Relaxed structures from a DFT study of these cases:
- a 2-atom Bi cluster on monolayer WSe2
- a single Bi adatom on monolayer WSe2
- a 3-atom Bi cluster on monolayer WSe2
- a 4-atom Bi cluster on monolayer WSe2
- a 5-atom Bi cluster on monolayer WSe2
- a 6-atom Bi cluster on monolayer WSe2

They can include metastable forms and reference structures, such as a clean host or a free molecule. Learned potentials proposed many of the starting structures, and made any amorphous part.

A slab (Bi5Se32W16, net moment 1 μB), relaxed in PBEsol:
53
Lattice="13.0828 0 0 6.5414 11.33 0 0 0 21.6103" pbc="T T F"
Se 1.637 0.945 1.954
Se 4.905 0.945 1.954
Se 8.18 0.944 1.961
Se 11.443 0.945 1.962
Se 3.271 3.78 1.961
Se 6.542 3.777 1.963
Se 9.812 3.773 1.959
Se 13.081 3.778 1.963
Se 4.905 6.609 1.964
Se 8.173 6.607 1.957
Se 11.452 6.607 1.957
Se 14.719 6.609 1.965
Se 6.537 9.439 1.954
Se 9.813 9.443 1.953
Se 13.086 9.439 1.955
Se 16.353 9.446 1.966
W 3.271 0 3.629
W 9.812 0.005 3.643
W 1.636 2.83 3.631
W 4.905 2.83 3.631
W 8.179 2.832 3.636
W 11.444 2.832 3.637
W 3.271 5.664 3.638
W 6.542 5.665 3.636
W 9.812 5.665 3.626
W 13.083 5.665 3.637
W 4.907 8.499 3.636
W 8.177 8.499 3.625
W 11.447 8.499 3.626
W 14.717 8.499 3.637
W 6.545 11.328 3.623
W 13.079 11.328 3.624
Se 1.635 0.941 5.302
Se 4.906 0.942 5.302
Se 8.173 0.948 5.313
Se 11.452 0.948 5.312
Se 3.271 3.772 5.306
Se 6.54 3.774 5.31
Se 9.811 3.773 5.314
Se 13.084 3.773 5.31
Se 4.907 6.61 5.309
Se 8.181 6.613 5.302
Se 11.443 6.613 5.302
Se 14.718 6.611 5.309
Se 6.547 9.444 5.303
Se 9.812 9.441 5.3
Se 13.078 9.444 5.303
Se 16.354 9.443 5.312
Bi 9.817 1.621 8.191
Bi 9.812 5.921 8.55
Bi 7.827 3.704 8.996
Bi 11.812 3.711 8.964
Bi 9.835 4.455 11.135

A slab (Bi5Se32W16, net moment 1 μB), relaxed in rev-vdW-DF2:
53
Lattice="13.2181 0 0 6.609 11.4472 0 0 0 21.8338" pbc="T T F"
Se 1.653 0.955 1.985
Se 4.956 0.955 1.985
Se 8.264 0.954 1.989
Se 11.563 0.954 1.989
Se 3.305 3.817 1.992
Se 6.609 3.815 1.991
Se 9.913 3.813 1.986
Se 13.218 3.815 1.991
Se 4.955 6.678 1.994
Se 8.259 6.676 1.986
Se 11.568 6.676 1.986
Se 14.872 6.678 1.995
Se 6.606 9.537 1.986
Se 9.914 9.54 1.984
Se 13.221 9.537 1.986
Se 16.522 9.542 1.996
W 3.305 0 3.667
W 9.913 0.004 3.678
W 1.653 2.859 3.671
W 4.956 2.859 3.671
W 8.263 2.861 3.672
W 11.563 2.861 3.672
W 3.305 5.723 3.676
W 6.609 5.723 3.672
W 9.914 5.724 3.664
W 13.219 5.724 3.672
W 4.958 8.587 3.675
W 8.262 8.587 3.664
W 11.566 8.587 3.664
W 14.869 8.587 3.675
W 6.613 11.445 3.662
W 13.214 11.445 3.662
Se 8.262 6.681 5.346
Se 11.565 6.681 5.346
Se 9.913 9.538 5.348
Se 1.652 0.951 5.35
Se 4.957 0.951 5.35
Se 8.258 0.957 5.355
Se 11.57 0.957 5.355
Se 3.305 3.812 5.355
Se 6.608 3.814 5.354
Se 9.913 3.812 5.354
Se 13.219 3.814 5.354
Se 4.958 6.678 5.356
Se 14.869 6.678 5.356
Se 6.614 9.541 5.351
Se 13.214 9.541 5.351
Se 16.523 9.542 5.359
Bi 9.918 1.625 8.334
Bi 9.913 5.994 8.649
Bi 7.904 3.751 9.085
Bi 11.934 3.758 9.062
Bi 9.931 4.51 11.254

A slab (Bi6Se32W16), relaxed in r2SCAN+rVV10:
54
Lattice="13.1976 0 0 6.5988 11.4295 0 0 0 21.8" pbc="T T F"
Se 4.95 0.95 2.003
Se 1.653 0.954 1.998
Se 8.249 0.953 2.002
Se 11.546 0.955 1.992
Se 3.299 3.811 2
Se 6.6 3.81 2.002
Se 9.895 3.811 2.002
Se 13.198 3.811 2.001
Se 4.948 6.668 1.999
Se 8.249 6.666 1.995
Se 11.548 6.669 2.005
Se 14.848 6.667 2.005
Se 6.598 9.523 1.997
Se 9.902 9.525 1.999
Se 13.197 9.525 2.005
Se 16.5 9.523 2.003
W 6.6 0 3.668
W 9.903 0.001 3.661
W 13.195 0.004 3.655
W 4.944 2.856 3.663
W 8.248 2.854 3.668
W 11.547 2.856 3.661
W 14.846 2.858 3.664
W 3.301 5.713 3.666
W 6.597 5.72 3.662
W 9.894 5.716 3.663
W 13.196 5.714 3.667
W 4.95 8.567 3.667
W 8.252 8.569 3.657
W 11.546 8.573 3.67
W 14.846 8.571 3.667
W 9.895 11.426 3.665
Se 8.254 0.949 5.33
Se 1.645 0.951 5.328
Se 4.947 0.953 5.33
Se 11.553 0.954 5.325
Se 3.299 3.808 5.333
Se 6.592 3.812 5.322
Se 9.901 3.812 5.331
Se 13.197 3.808 5.33
Se 4.951 6.664 5.337
Se 8.248 6.671 5.331
Se 11.546 6.666 5.331
Se 14.849 6.667 5.332
Se 6.606 9.528 5.317
Se 9.893 9.523 5.333
Se 13.199 9.526 5.334
Se 16.497 9.526 5.33
Bi 6.762 1.893 8.545
Bi 19.372 11.075 8.623
Bi 6.174 4.882 8.8
Bi 7.071 8.152 8.757
Bi 8.858 3.776 8.971
Bi 17.507 8.938 9.044

A slab (Bi6Se32W16), relaxed in r2SCAN+rVV10:
54
Lattice="13.1976 0 0 6.5988 11.4295 0 0 0 21.8" pbc="T T F"
Se 1.651 0.953 2
Se 4.949 0.953 2
Se 8.249 0.955 2.001
Se 11.549 0.953 1.999
Se 3.299 3.811 2
Se 6.601 3.809 2.001
Se 9.896 3.808 2
Se 13.198 3.812 2
Se 4.949 6.668 2
Se 8.248 6.668 1.999
Se 11.551 6.668 2
Se 14.847 6.668 2.01
Se 6.598 9.524 2
Se 9.899 9.525 2
Se 13.199 9.523 2
Se 16.497 9.523 2
W -0.001 0 3.664
W 3.299 0 3.664
W 6.598 0 3.662
W 9.897 0 3.662
W 1.649 2.857 3.663
W 4.949 2.857 3.663
W 8.248 2.857 3.668
W 11.547 2.857 3.663
W 3.302 5.712 3.668
W 6.598 5.714 3.663
W 9.897 5.714 3.662
W 13.193 5.712 3.67
W 4.948 8.572 3.664
W 8.248 8.571 3.664
W 11.547 8.572 3.663
W 14.846 8.576 3.669
Se 8.249 0.95 5.329
Se 1.65 0.953 5.328
Se 4.95 0.953 5.327
Se 11.548 0.953 5.327
Se 3.3 3.807 5.328
Se 6.597 3.811 5.33
Se 9.901 3.812 5.329
Se 13.197 3.806 5.328
Se 4.953 6.667 5.328
Se 8.249 6.667 5.327
Se 11.544 6.668 5.328
Se 14.849 6.668 5.338
Se 6.6 9.525 5.328
Se 9.898 9.525 5.328
Se 13.196 9.527 5.328
Se 16.499 9.528 5.328
Bi 13.347 5.804 8.614
Bi 16.358 5.8 8.614
Bi 14.856 8.41 8.616
Bi 13.356 5.806 11.683
Bi 16.351 5.802 11.683
Bi 14.858 8.397 11.685

A slab (Bi6Se32W16), relaxed in r2SCAN+rVV10:
54
Lattice="13.1976 0 0 6.5988 11.4295 0 0 0 21.8" pbc="T T F"
Se 1.653 0.954 1.998
Se 4.949 0.952 2.003
Se 8.248 0.954 1.997
Se 11.549 0.953 1.988
Se 3.3 3.81 2.001
Se 6.599 3.811 2.004
Se 9.893 3.811 1.999
Se 13.2 3.812 1.998
Se 4.949 6.667 2.003
Se 8.246 6.667 1.996
Se 11.548 6.668 2.002
Se 14.848 6.665 2.002
Se 6.597 9.521 2
Se 9.899 9.524 2
Se 13.196 9.525 2.001
Se 16.5 9.519 1.999
W 6.6 0 3.666
W 9.905 0.001 3.655
W 13.196 0.004 3.657
W 1.649 2.857 3.666
W 4.946 2.856 3.666
W 8.249 2.855 3.668
W 11.55 2.857 3.655
W 3.3 5.713 3.667
W 6.601 5.72 3.668
W 9.894 5.718 3.662
W 13.197 5.714 3.667
W 4.95 8.569 3.671
W 8.251 8.569 3.662
W 11.547 8.574 3.668
W 14.845 8.571 3.663
W 9.896 11.427 3.666
Se 8.255 0.946 5.325
Se 1.646 0.951 5.331
Se 4.948 0.952 5.334
Se 11.552 0.956 5.324
Se 3.298 3.808 5.335
Se 6.594 3.81 5.328
Se 9.905 3.813 5.325
Se 13.195 3.808 5.329
Se 4.949 6.662 5.34
Se 8.249 6.671 5.337
Se 11.545 6.667 5.33
Se 14.847 6.668 5.332
Se 6.604 9.531 5.326
Se 9.895 9.524 5.334
Se 13.198 9.525 5.334
Se 16.492 9.528 5.325
Bi 7.079 1.748 8.588
Bi 19.007 10.919 8.633
Bi 6.792 8.028 8.836
Bi 9.153 3.682 8.888
Bi 6.45 4.729 8.867
Bi 17.193 8.728 8.906

A slab (Bi6Se32W16), relaxed in r2SCAN+rVV10:
54
Lattice="13.1976 0 0 6.5988 11.4295 0 0 0 21.8" pbc="T T F"
Se 1.649 0.951 1.998
Se 4.947 0.954 1.995
Se 8.248 0.952 1.992
Se 11.549 0.954 2
Se 3.301 3.811 2
Se 6.598 3.812 2.001
Se 9.899 3.81 2.001
Se 13.198 3.81 1.996
Se 4.951 6.668 2.005
Se 8.247 6.668 2.004
Se 11.546 6.667 1.999
Se 14.85 6.668 1.999
Se 6.599 9.523 2.004
Se 9.895 9.523 2.002
Se 13.197 9.521 1.996
Se 16.499 9.523 2
W 0.001 0 3.666
W 3.3 0 3.663
W 6.597 -0.001 3.656
W 9.895 0 3.66
W 1.651 2.858 3.661
W 4.949 2.856 3.665
W 8.247 2.853 3.661
W 11.552 2.86 3.666
W 3.299 5.715 3.667
W 6.6 5.715 3.67
W 9.898 5.716 3.666
W 13.198 5.716 3.661
W 4.95 8.573 3.669
W 8.248 8.572 3.671
W 11.548 8.572 3.663
W 14.847 8.573 3.664
Se 8.242 0.948 5.323
Se 1.651 0.953 5.329
Se 4.951 0.951 5.329
Se 11.547 0.953 5.329
Se 3.299 3.808 5.331
Se 6.601 3.806 5.331
Se 9.897 3.808 5.329
Se 13.203 3.814 5.325
Se 4.948 6.667 5.333
Se 8.25 6.666 5.337
Se 11.549 6.667 5.33
Se 14.846 6.668 5.331
Se 6.598 9.527 5.337
Se 9.9 9.526 5.331
Se 13.197 9.527 5.328
Se 16.494 9.528 5.33
Bi 12.886 1.868 8.706
Bi 8.703 2.778 8.749
Bi 11.277 4.414 8.718
Bi 10.311 0.23 8.753
Bi 12.11 3.148 11.337
Bi 9.545 1.534 11.374

A slab (Bi6Se32W16), relaxed in r2SCAN+rVV10:
54
Lattice="13.1976 0 0 6.5988 11.4295 0 0 0 21.8" pbc="T T F"
Se 1.648 0.954 2
Se 4.949 0.956 1.998
Se 8.251 0.954 2
Se 11.548 0.952 2.008
Se 3.299 3.809 2.005
Se 6.6 3.809 2.005
Se 9.898 3.808 2
Se 13.198 3.808 2
Se 4.949 6.668 2.005
Se 8.246 6.665 1.998
Se 11.548 6.666 1.994
Se 14.851 6.665 1.997
Se 6.597 9.526 2
Se 9.897 9.525 1.994
Se 13.199 9.525 1.994
Se 16.499 9.526 2
W 3.301 -0.001 3.66
W 6.597 -0.001 3.66
W 4.949 2.856 3.668
W 8.25 2.856 3.668
W 11.548 2.861 3.668
W 14.845 2.856 3.668
W 6.6 5.715 3.668
W 9.898 5.716 3.66
W 13.198 5.716 3.66
W 16.496 5.715 3.668
W 8.249 8.571 3.66
W 11.548 8.572 3.658
W 14.846 8.571 3.66
W 18.147 8.574 3.668
W 6.602 11.427 3.668
W 16.493 11.427 3.668
Se 1.654 0.948 5.329
Se 4.949 0.949 5.329
Se 8.244 0.948 5.329
Se 11.548 0.952 5.339
Se 3.298 3.809 5.334
Se 6.6 3.809 5.334
Se 9.9 3.816 5.33
Se 13.196 3.816 5.329
Se 4.949 6.669 5.334
Se 8.251 6.669 5.329
Se 11.548 6.669 5.324
Se 14.844 6.669 5.329
Se 6.605 9.523 5.329
Se 9.9 9.524 5.324
Se 13.196 9.524 5.324
Se 16.491 9.523 5.329
Bi 10.037 1.817 8.555
Bi 13.053 1.829 8.551
Bi 18.154 10.641 8.552
Bi 10.05 1.807 11.63
Bi 13.046 1.822 11.626
Bi 18.159 10.65 11.627

A slab (Bi6Se32W16), relaxed in PBEsol:
54
Lattice="13.0828 0 0 6.5414 11.33 0 0 0 21.6103" pbc="T T F"
Se 11.45 0.947 1.949
Se 8.175 6.604 1.95
Se 13.08 9.441 1.946
Se 1.637 0.947 1.956
Se 4.903 0.951 1.96
Se 8.178 0.953 1.955
Se 3.275 3.779 1.966
Se 6.544 3.781 1.971
Se 9.807 3.776 1.967
Se 13.084 3.775 1.96
Se 4.908 6.609 1.972
Se 11.443 6.607 1.958
Se 14.723 6.605 1.962
Se 6.536 9.436 1.967
Se 9.81 9.441 1.955
Se 16.359 9.435 1.951
W 3.267 -0.001 3.63
W 13.082 0.009 3.627
W 1.636 2.832 3.635
W 4.906 2.835 3.64
W 8.176 2.834 3.645
W 11.448 2.83 3.631
W 3.271 5.664 3.642
W 6.555 5.675 3.64
W 9.803 5.671 3.631
W 13.081 5.664 3.631
W 8.184 8.479 3.624
W 11.449 8.499 3.626
W 14.715 8.501 3.622
W 17.978 8.496 3.646
W 13.08 11.325 3.621
W 16.362 11.325 3.617
Se 1.635 0.943 5.308
Se 4.91 0.939 5.306
Se 8.177 0.928 5.284
Se 11.449 0.943 5.306
Se 3.268 3.775 5.315
Se 6.539 3.785 5.321
Se 9.822 3.782 5.312
Se 13.082 3.779 5.306
Se 4.908 6.603 5.33
Se 8.179 6.612 5.327
Se 11.447 6.612 5.3
Se 14.714 6.615 5.306
Se 6.547 9.447 5.29
Se 9.812 9.437 5.3
Se 13.082 9.441 5.302
Se 16.34 9.445 5.305
Bi 18.819 10.143 8.218
Bi 7.202 1.448 8.336
Bi 17.059 7.99 8.681
Bi 9.363 3.2 8.756
Bi 6.834 7.386 8.937
Bi 6.669 4.343 9.064

A slab (Bi6Se32W16), relaxed in rev-vdW-DF2:
54
Lattice="13.2181 0 0 6.609 11.4472 0 0 0 21.8338" pbc="T T F"
Se 1.653 0.957 1.988
Se 4.952 0.959 1.989
Se 8.261 0.959 1.982
Se 11.569 0.956 1.978
Se 3.306 3.818 1.996
Se 6.609 3.819 1.995
Se 9.911 3.816 1.991
Se 13.22 3.816 1.991
Se 4.957 6.677 1.999
Se 8.26 6.674 1.979
Se 11.565 6.677 1.988
Se 14.874 6.674 1.993
Se 6.605 9.536 1.996
Se 9.913 9.539 1.987
Se 13.215 9.536 1.979
Se 16.526 9.533 1.981
W 3.301 -0.001 3.671
W 13.217 0.008 3.666
W 1.653 2.861 3.675
W 4.956 2.864 3.676
W 8.261 2.864 3.675
W 11.568 2.86 3.667
W 3.305 5.721 3.679
W 6.621 5.732 3.675
W 9.907 5.729 3.666
W 13.217 5.723 3.672
W 8.268 8.571 3.663
W 11.567 8.587 3.668
W 14.867 8.588 3.663
W 18.166 8.585 3.681
W 13.214 11.442 3.659
W 16.53 11.444 3.655
Se 8.261 0.94 5.326
Se 11.564 6.679 5.35
Se 6.613 9.543 5.338
Se 16.511 9.545 5.349
Se 4.96 0.949 5.353
Se 1.652 0.953 5.357
Se 11.566 0.954 5.352
Se 3.304 3.814 5.363
Se 6.608 3.823 5.362
Se 9.921 3.821 5.351
Se 13.217 3.817 5.355
Se 4.961 6.671 5.371
Se 8.264 6.678 5.369
Se 14.868 6.682 5.355
Se 9.912 9.536 5.35
Se 13.217 9.54 5.351
Bi 19.059 10.252 8.411
Bi 7.463 1.366 8.548
Bi 17.245 8.107 8.826
Bi 9.577 3.23 8.873
Bi 6.907 7.417 8.992
Bi 6.815 4.313 9.108

A slab (Bi6Se32W16), relaxed in PBEsol:
54
Lattice="13.0828 0 0 6.5414 11.33 0 0 0 21.6103" pbc="T T F"
Se 1.632 0.944 1.958
Se 4.903 0.946 1.955
Se 8.178 0.945 1.953
Se 11.448 0.947 1.966
Se 3.272 3.779 1.959
Se 6.544 3.778 1.96
Se 9.814 3.775 1.967
Se 13.082 3.776 1.958
Se 4.907 6.61 1.962
Se 8.177 6.609 1.964
Se 11.445 6.607 1.958
Se 14.72 6.609 1.959
Se 6.541 9.441 1.964
Se 9.808 9.439 1.959
Se 13.082 9.438 1.955
Se 16.356 9.443 1.96
W 0.001 0 3.636
W 3.27 0 3.628
W 9.807 0.001 3.632
W 1.636 2.833 3.629
W 4.907 2.832 3.631
W 8.175 2.827 3.632
W 11.453 2.836 3.64
W 3.271 5.665 3.633
W 6.542 5.664 3.636
W 9.813 5.666 3.636
W 13.083 5.666 3.629
W 4.906 8.498 3.636
W 8.177 8.497 3.637
W 11.446 8.497 3.629
W 14.718 8.499 3.63
W 13.081 11.329 3.623
Se 1.637 0.946 5.306
Se 4.907 0.942 5.3
Se 8.169 0.939 5.303
Se 11.447 0.943 5.311
Se 3.271 3.775 5.304
Se 6.543 3.773 5.308
Se 9.81 3.776 5.312
Se 13.09 3.781 5.306
Se 4.905 6.609 5.307
Se 8.177 6.608 5.31
Se 11.45 6.61 5.307
Se 14.717 6.611 5.303
Se 6.541 9.443 5.31
Se 9.815 9.444 5.304
Se 13.081 9.444 5.3
Se 16.351 9.445 5.308
Bi 10.205 0.233 8.649
Bi 12.776 1.856 8.595
Bi 8.611 2.778 8.642
Bi 11.181 4.401 8.608
Bi 12.009 3.135 11.225
Bi 9.449 1.539 11.265

A slab (Bi6Se32W16), relaxed in rev-vdW-DF2:
54
Lattice="13.2181 0 0 6.609 11.4472 0 0 0 21.8338" pbc="T T F"
Se 1.651 0.952 1.987
Se 4.954 0.955 1.985
Se 8.262 0.955 1.982
Se 11.566 0.956 1.992
Se 3.306 3.818 1.989
Se 6.611 3.817 1.99
Se 9.914 3.814 1.993
Se 13.217 3.816 1.985
Se 4.958 6.678 1.994
Se 8.26 6.679 1.995
Se 11.564 6.678 1.987
Se 14.873 6.678 1.989
Se 6.61 9.537 1.994
Se 9.91 9.536 1.991
Se 13.217 9.535 1.985
Se 16.525 9.539 1.989
W 0.002 0 3.671
W 3.304 -0.001 3.668
W 9.909 0 3.667
W 1.653 2.862 3.666
W 4.957 2.861 3.669
W 8.258 2.857 3.67
W 11.571 2.865 3.674
W 3.305 5.724 3.673
W 6.61 5.723 3.675
W 9.914 5.725 3.672
W 13.218 5.725 3.666
W 4.957 8.586 3.675
W 8.261 8.585 3.678
W 11.565 8.585 3.669
W 14.87 8.586 3.669
W 13.216 11.446 3.66
Se 8.253 0.947 5.346
Se 4.959 0.952 5.348
Se 13.226 3.82 5.348
Se 13.218 9.542 5.349
Se 1.654 0.955 5.351
Se 11.565 0.953 5.351
Se 3.304 3.813 5.352
Se 6.609 3.812 5.354
Se 9.913 3.815 5.352
Se 4.956 6.677 5.356
Se 8.263 6.675 5.358
Se 11.568 6.678 5.352
Se 14.869 6.679 5.351
Se 6.607 9.543 5.358
Se 9.916 9.542 5.354
Se 16.52 9.542 5.353
Bi 12.922 1.876 8.714
Bi 11.309 4.453 8.726
Bi 10.315 0.233 8.766
Bi 8.702 2.81 8.759
Bi 9.549 1.555 11.408
Bi 12.143 3.171 11.369
